Relaxed structures from a DFT study of the step O-H* + SiH3(NiPr2) → O-SiH3* + HNiPr2 on α-cristobalite SiO2(101) with 4.9 single silanols per nm²

They can include metastable forms, forms that only their symmetry keeps from distorting, and reference structures, such as a clean host or a free molecule. Many lattices were held, and may come from another functional. Learned potentials proposed many of the starting structures, and made any amorphous part.

A slab (18 H, 64 O and 33 Si atoms), relaxed in r2SCAN+rVV10 with the first 40 atoms held:
115
Lattice="12.8567 0 0 -2.0524 12.6918 0 0 0 20" pbc="T T F"
H 7.08 2.814 4.75
H 3.353 5.987 4.75
H -0.375 9.16 4.75
H 8.755 12.333 4.75
H 1.73 0.184 5.224
H 10.859 3.357 5.224
H 7.132 6.53 5.224
H 3.405 9.703 5.224
O 5.86 1.102 6.082
Si 6.589 2.542 6.105
O 2.133 4.275 6.082
Si 2.862 5.715 6.105
O 11.262 7.448 6.082
Si -0.866 8.888 6.105
O 7.535 10.621 6.082
Si 8.264 12.061 6.105
O 9.267 0.518 6.524
O 5.539 3.691 6.524
O 1.812 6.864 6.524
O 10.941 10.037 6.524
Si 2.254 0.295 6.593
O 0 2.816 6.648
Si 11.383 3.467 6.593
O 9.129 5.989 6.648
Si 7.656 6.64 6.593
O 5.402 9.162 6.648
Si 3.929 9.813 6.593
O 1.675 12.335 6.648
O 2.383 1.84 7.04
O 11.512 5.013 7.04
O 7.785 8.186 7.04
O 4.058 11.358 7.04
Si 5.232 0.017 7.095
Si 1.505 3.19 7.095
Si 10.634 6.363 7.095
Si 6.907 9.536 7.095
O 7.806 2.577 7.164
O 4.078 5.75 7.164
O 0.351 8.923 7.164
O 9.481 12.096 7.164
Si 9.107 1.719 7.603
O 10.409 2.676 7.615
Si 5.379 4.893 7.602
O 6.682 5.848 7.615
Si 1.65 8.065 7.605
O 2.953 9.02 7.616
Si 10.775 11.237 7.6
O -0.773 12.187 7.618
O 5.247 0.629 8.592
O 1.532 3.821 8.579
O 10.671 7.011 8.57
O 6.931 10.181 8.572
O 8.924 1.15 9.102
O 5.196 4.326 9.105
O 1.454 7.491 9.104
O 10.529 10.663 9.089
O 0.113 2.116 9.991
Si 0.872 3.548 10.021
O 9.229 5.321 9.962
Si 10.002 6.744 10.007
O 5.473 8.513 9.976
Si 6.265 9.928 10.015
O 1.752 11.673 10.041
Si 4.612 0.388 10.057
O 8.971 7.935 10.349
O 3.609 1.609 10.404
O -0.162 4.741 10.365
O 5.253 11.134 10.365
Si 9.41 1.355 10.635
Si 5.688 4.543 10.634
Si 1.931 7.678 10.642
Si 11.041 10.827 10.613
O -0.347 10.176 10.757
O 10.881 0.731 10.866
O 7.159 3.929 10.874
O 3.411 7.08 10.866
O 9.54 2.921 11.016
O 5.8 6.108 11.016
O -1.663 12.382 11.032
Si 12.429 1.083 11.126
O 2.031 3.575 11.149
Si 8.708 4.298 11.114
O 11.163 6.756 11.135
Si 4.952 7.479 11.117
O 2.029 9.238 11.053
O 7.431 9.928 11.136
Si 1.17 10.603 11.108
O 5.773 0.393 11.181
Si 3.377 2.76 11.521
Si -0.385 5.878 11.499
Si 8.738 9.052 11.502
Si 5.064 12.245 11.537
O 8.356 0.592 11.584
O 4.643 3.761 11.59
O 0.895 6.864 11.584
O 10.017 10.041 11.59
O -0.212 1.77 12.59
O 8.929 5.006 12.569
O 5.14 8.18 12.578
O 1.289 11.27 12.567
H 9.831 4.958 12.917
O -0.745 5.172 12.923
H 6.043 8.191 12.925
O 8.391 8.321 12.914
H 0.673 1.688 12.969
O 3.042 2.114 12.978
H 8.701 7.415 13.03
H 4.805 10.582 13.003
O 4.916 11.539 12.983
H -0.365 4.303 13.094
H 3.735 1.634 13.442
Si 0.777 11.424 14.109
H -0.654 11.809 14.128
H 1.584 12.494 14.744
H 0.972 10.157 14.849

A slab (18 H, 64 O and 33 Si atoms), relaxed in rev-vdW-DF2 with the first 40 atoms held:
115
Lattice="12.8567 0 0 -2.0524 12.6918 0 0 0 20" pbc="T T F"
H 7.08 2.814 4.75
H 3.353 5.987 4.75
H -0.375 9.16 4.75
H 8.755 12.333 4.75
H 1.73 0.184 5.224
H 10.859 3.357 5.224
H 7.132 6.53 5.224
H 3.405 9.703 5.224
O 5.86 1.102 6.082
Si 6.589 2.542 6.105
O 2.133 4.275 6.082
Si 2.862 5.715 6.105
O 11.262 7.448 6.082
Si -0.866 8.888 6.105
O 7.535 10.621 6.082
Si 8.264 12.061 6.105
O 9.267 0.518 6.524
O 5.539 3.691 6.524
O 1.812 6.864 6.524
O 10.941 10.037 6.524
Si 2.254 0.295 6.593
O 0 2.816 6.648
Si 11.383 3.467 6.593
O 9.129 5.989 6.648
Si 7.656 6.64 6.593
O 5.402 9.162 6.648
Si 3.929 9.813 6.593
O 1.675 12.335 6.648
O 2.383 1.84 7.04
O 11.512 5.013 7.04
O 7.785 8.186 7.04
O 4.058 11.358 7.04
Si 5.232 0.017 7.095
Si 1.505 3.19 7.095
Si 10.634 6.363 7.095
Si 6.907 9.536 7.095
O 7.806 2.577 7.164
O 4.078 5.75 7.164
O 0.351 8.923 7.164
O 9.481 12.096 7.164
Si 9.108 1.714 7.626
O 10.418 2.677 7.647
Si 5.38 4.889 7.625
O 6.691 5.849 7.647
Si 1.651 8.06 7.627
O 2.962 9.022 7.648
Si 10.776 11.232 7.622
O -0.763 12.188 7.65
O 5.25 0.642 8.603
O 1.535 3.834 8.589
O 10.673 7.021 8.581
O 6.933 10.191 8.583
O 8.913 1.132 9.134
O 5.181 4.31 9.135
O 1.443 7.475 9.135
O 10.506 10.646 9.116
O 0.116 2.101 10.005
Si 0.859 3.555 10.035
O 9.226 5.303 9.976
Si 9.987 6.746 10.022
O 5.47 8.497 9.991
Si 6.252 9.932 10.031
O 1.745 11.661 10.05
Si 4.597 0.396 10.071
O 3.567 1.614 10.41
O -0.203 4.744 10.368
O 8.929 7.935 10.353
O 5.214 11.135 10.373
Si 11.046 10.8 10.647
Si 9.416 1.33 10.678
Si 5.692 4.519 10.675
Si 1.936 7.656 10.683
O -0.339 10.118 10.762
O 10.891 0.681 10.908
O 7.165 3.874 10.906
O 3.42 7.03 10.907
O 9.577 2.903 11.069
O 5.84 6.093 11.067
O 2.065 9.225 11.107
Si 1.174 10.588 11.136
O -1.624 12.362 11.074
O 5.752 0.425 11.221
Si 12.446 1.065 11.165
O 2.015 3.617 11.184
Si 8.717 4.281 11.153
O 11.144 6.786 11.172
Si 4.965 7.463 11.159
O 7.416 9.958 11.174
Si -0.411 5.874 11.532
Si 8.714 9.044 11.535
O 8.354 0.569 11.643
Si 3.348 2.757 11.556
O 0.892 6.848 11.643
O 10.019 10.018 11.646
Si 5.034 12.236 11.574
O 4.639 3.746 11.65
O -0.189 1.77 12.636
O 8.932 5.013 12.613
O 5.158 8.185 12.625
O 1.259 11.285 12.599
O 8.334 8.29 12.945
H 0.726 1.728 12.982
O 2.97 2.091 13.011
H 9.848 4.966 12.96
O -0.801 5.144 12.954
H 6.073 8.164 12.976
H 4.861 10.529 13.031
O 4.826 11.504 13.017
H -0.432 4.254 13.111
H 8.651 7.372 13.051
H 3.596 1.459 13.405
Si 1.226 10.965 14.224
H 2.187 9.878 14.562
H -0.158 10.578 14.623
H 1.612 12.232 14.912

A slab (18 H, 64 O and 33 Si atoms), relaxed in PBEsol with the first 40 atoms held:
115
Lattice="12.8567 0 0 -2.0524 12.6918 0 0 0 20" pbc="T T F"
H 7.08 2.814 4.75
H 3.353 5.987 4.75
H -0.375 9.16 4.75
H 8.755 12.333 4.75
H 1.73 0.184 5.224
H 10.859 3.357 5.224
H 7.132 6.53 5.224
H 3.405 9.703 5.224
O 5.86 1.102 6.082
Si 6.589 2.542 6.105
O 2.133 4.275 6.082
Si 2.862 5.715 6.105
O 11.262 7.448 6.082
Si -0.866 8.888 6.105
O 7.535 10.621 6.082
Si 8.264 12.061 6.105
O 9.267 0.518 6.524
O 5.539 3.691 6.524
O 1.812 6.864 6.524
O 10.941 10.037 6.524
Si 2.254 0.295 6.593
O 0 2.816 6.648
Si 11.383 3.467 6.593
O 9.129 5.989 6.648
Si 7.656 6.64 6.593
O 5.402 9.162 6.648
Si 3.929 9.813 6.593
O 1.675 12.335 6.648
O 2.383 1.84 7.04
O 11.512 5.013 7.04
O 7.785 8.186 7.04
O 4.058 11.358 7.04
Si 5.232 0.017 7.095
Si 1.505 3.19 7.095
Si 10.634 6.363 7.095
Si 6.907 9.536 7.095
O 7.806 2.577 7.164
O 4.078 5.75 7.164
O 0.351 8.923 7.164
O 9.481 12.096 7.164
Si 9.111 1.718 7.621
O 10.417 2.678 7.635
Si 5.382 4.892 7.62
O 6.689 5.85 7.635
Si 1.653 8.063 7.623
O 2.96 9.023 7.636
Si 10.777 11.235 7.618
O -0.765 12.187 7.638
O 5.228 0.612 8.613
O 1.534 3.831 8.583
O 10.674 7.014 8.577
O 6.94 10.18 8.581
O 8.934 1.167 9.14
O 5.201 4.336 9.139
O 1.466 7.501 9.14
O 10.516 10.675 9.121
O 0.119 2.109 10.003
Si 0.86 3.559 10.027
O 9.204 5.324 9.973
Si 9.984 6.752 10.015
O 5.429 8.53 9.986
Si 6.246 9.94 10.021
Si 4.594 0.397 10.092
O 1.717 11.685 10.126
O -0.201 4.747 10.349
O 8.942 7.953 10.332
O 5.24 11.17 10.339
O 3.596 1.637 10.429
Si 9.404 1.378 10.69
Si 5.674 4.568 10.685
Si 1.914 7.684 10.699
Si 11.015 10.833 10.662
O -0.374 10.165 10.811
O 10.879 0.763 10.961
O 7.144 3.949 10.968
O 3.399 7.095 10.972
O 9.528 2.945 11.095
O 5.799 6.139 11.069
O 2.009 9.244 11.139
O -1.677 12.388 11.104
O 5.76 0.42 11.225
Si 12.442 1.112 11.188
O 2.017 3.633 11.165
Si 8.701 4.336 11.176
O 11.14 6.783 11.158
Si 4.948 7.517 11.176
O 7.398 9.947 11.168
Si 1.135 10.608 11.2
Si -0.42 5.866 11.513
Si 8.702 9.043 11.519
O 8.348 0.592 11.638
Si 3.347 2.786 11.557
O 4.621 3.789 11.65
O 0.872 6.846 11.631
O 9.983 10.039 11.641
Si 5.049 12.243 11.554
O -0.146 1.844 12.634
O 8.969 5.091 12.611
O 5.212 8.249 12.622
O 1.192 11.249 12.679
H 0.791 1.83 12.932
O -0.827 5.121 12.919
H 9.908 5.054 12.907
H 6.151 8.216 12.917
O 8.313 8.262 12.908
O 2.941 2.144 13.008
H -0.5 4.206 13.032
H 8.609 7.329 12.975
H 4.951 10.504 12.97
O 4.845 11.477 12.976
H 3.557 1.52 13.443
Si 1.695 11.496 14.22
H 4.376 0.171 14.29
H 2.687 10.471 14.651
H 0.497 11.485 15.112
